Relaxed surfaces of Mg2Ir (I4/mmm)

Miller indices refer to the conventional cell with roughly a = 3.2 Å, c = 9.9 Å. A slab's termination, or an adsorbate's site, needn't be the most stable one. Unless it was free, the lattice is the bulk crystal's, which may come from another functional.

A (001) slab (3 Ir and 6 Mg atoms), relaxed in r2SCAN:
9
Lattice="3.216 0 0 0 3.216 0 0 0 26.7179" pbc="T T F"
Mg 0 0 7.174
Ir 1.608 1.608 8.584
Mg 0 0 9.991
Mg 1.608 1.608 11.951
Ir 0 0 13.359
Mg 1.608 1.608 14.767
Mg 0 0 16.727
Ir 1.608 1.608 18.134
Mg 0 0 19.544
